Relaxed surfaces of CaH3Ni (Pm-3m)

Miller indices refer to the conventional cell with roughly a = 3.5 Å. A slab's termination, or an adsorbate's site, needn't be the most stable one. Unless it was free, the lattice is the bulk crystal's, which may come from another functional.

A (100) slab (3 Ca, 9 H and 3 Ni atoms), relaxed in r2SCAN with the first 5 atoms held:
15
Lattice="3.4994 0 0 0 3.4994 0 0 0 23.7685" pbc="T T F"
Ca 0 0 11.009
H 1.75 1.75 11.009
H 1.75 0 12.759
H 0 1.75 12.759
Ni 1.75 1.75 12.759
H 1.75 1.75 7.464
Ca 0 0 7.568
H 1.75 0 9.212
H 0 1.75 9.212
Ni 1.75 1.75 9.155
H 1.75 1.75 14.436
Ca 0 0 14.625
Ni 1.75 1.75 16.117
H 1.75 0 16.198
H 0 1.75 16.198

A (100) slab with H added as an adsorbate (12 Ca, 37 H and 12 Ni atoms), relaxed in r2SCAN with the first 40 atoms held:
61
Lattice="6.9988 0 0 0 6.9988 0 0 0 23.7685" pbc="T T F"
H 1.75 0 6.32
H 5.249 0 6.32
H 0 1.75 6.32
H 3.499 1.75 6.32
H 1.75 3.499 6.32
H 5.249 3.499 6.32
H 0 5.249 6.32
H 3.499 5.249 6.32
Ni 1.75 1.75 6.401
Ni 5.249 1.75 6.401
Ni 1.75 5.249 6.401
Ni 5.249 5.249 6.401
Ca 0 0 7.894
Ca 3.499 0 7.894
Ca 0 3.499 7.894
Ca 3.499 3.499 7.894
H 1.75 1.75 8.082
H 5.249 1.75 8.082
H 1.75 5.249 8.082
H 5.249 5.249 8.082
H 1.75 0 9.759
H 5.249 0 9.759
H 0 1.75 9.759
Ni 1.75 1.75 9.759
H 3.499 1.75 9.759
Ni 5.249 1.75 9.759
H 1.75 3.499 9.759
H 5.249 3.499 9.759
H 0 5.249 9.759
Ni 1.75 5.249 9.759
H 3.499 5.249 9.759
Ni 5.249 5.249 9.759
Ca 0 0 11.509
Ca 3.499 0 11.509
H 1.75 1.75 11.509
H 5.249 1.75 11.509
Ca 0 3.499 11.509
Ca 3.499 3.499 11.509
H 1.75 5.249 11.509
H 5.249 5.249 11.509
H 1.75 0 13.19
H 5.249 0 13.29
Ni 1.75 1.74 13.302
H 3.51 1.767 13.279
H 6.989 1.767 13.279
H 1.75 3.499 13.288
H 5.249 3.499 13.325
H 3.51 5.232 13.279
H 6.989 5.232 13.279
Ni 1.75 5.258 13.302
Ni 5.249 1.779 13.384
Ni 5.249 5.22 13.384
Ca 3.501 0 14.87
Ca 6.997 0 14.87
H 1.75 1.579 14.943
H 1.75 5.42 14.943
Ca 0.112 3.499 15.047
Ca 3.388 3.499 15.047
H 5.249 1.744 15.076
H 5.249 5.255 15.076
H 1.75 3.499 16.557

A (100) slab with H added as an adsorbate (12 Ca, 37 H and 12 Ni atoms), relaxed in r2SCAN with the first 40 atoms held:
61
Lattice="6.9988 0 0 0 6.9988 0 0 0 23.7685" pbc="T T F"
H 1.75 0 6.32
H 5.249 0 6.32
H 0 1.75 6.32
H 3.499 1.75 6.32
H 1.75 3.499 6.32
H 5.249 3.499 6.32
H 0 5.249 6.32
H 3.499 5.249 6.32
Ni 1.75 1.75 6.401
Ni 5.249 1.75 6.401
Ni 1.75 5.249 6.401
Ni 5.249 5.249 6.401
Ca 0 0 7.894
Ca 3.499 0 7.894
Ca 0 3.499 7.894
Ca 3.499 3.499 7.894
H 1.75 1.75 8.082
H 5.249 1.75 8.082
H 1.75 5.249 8.082
H 5.249 5.249 8.082
H 1.75 0 9.759
H 5.249 0 9.759
H 0 1.75 9.759
Ni 1.75 1.75 9.759
H 3.499 1.75 9.759
Ni 5.249 1.75 9.759
H 1.75 3.499 9.759
H 5.249 3.499 9.759
H 0 5.249 9.759
Ni 1.75 5.249 9.759
H 3.499 5.249 9.759
Ni 5.249 5.249 9.759
Ca 0 0 11.509
Ca 3.499 0 11.509
H 1.75 1.75 11.509
H 5.249 1.75 11.509
Ca 0 3.499 11.509
Ca 3.499 3.499 11.509
H 1.75 5.249 11.509
H 5.249 5.249 11.509
H 1.745 0.027 13.221
H 3.526 5.245 13.221
H 6.991 1.733 13.323
H 3.493 1.772 13.306
H 1.73 3.491 13.288
H 5.232 3.491 13.323
H 6.991 5.23 13.288
Ni 1.769 5.269 13.252
H 5.271 6.993 13.306
Ni 1.73 1.75 13.374
Ni 5.249 1.75 13.398
Ni 5.249 5.229 13.374
H 1.899 5.398 14.838
Ca 3.522 0.023 14.87
Ca 6.98 3.48 15.002
Ca 3.361 3.56 14.998
Ca 0.06 6.86 14.998
H 1.747 1.665 15.065
H 5.231 1.731 15.086
H 5.164 5.247 15.065
H 0.957 4.456 16.674
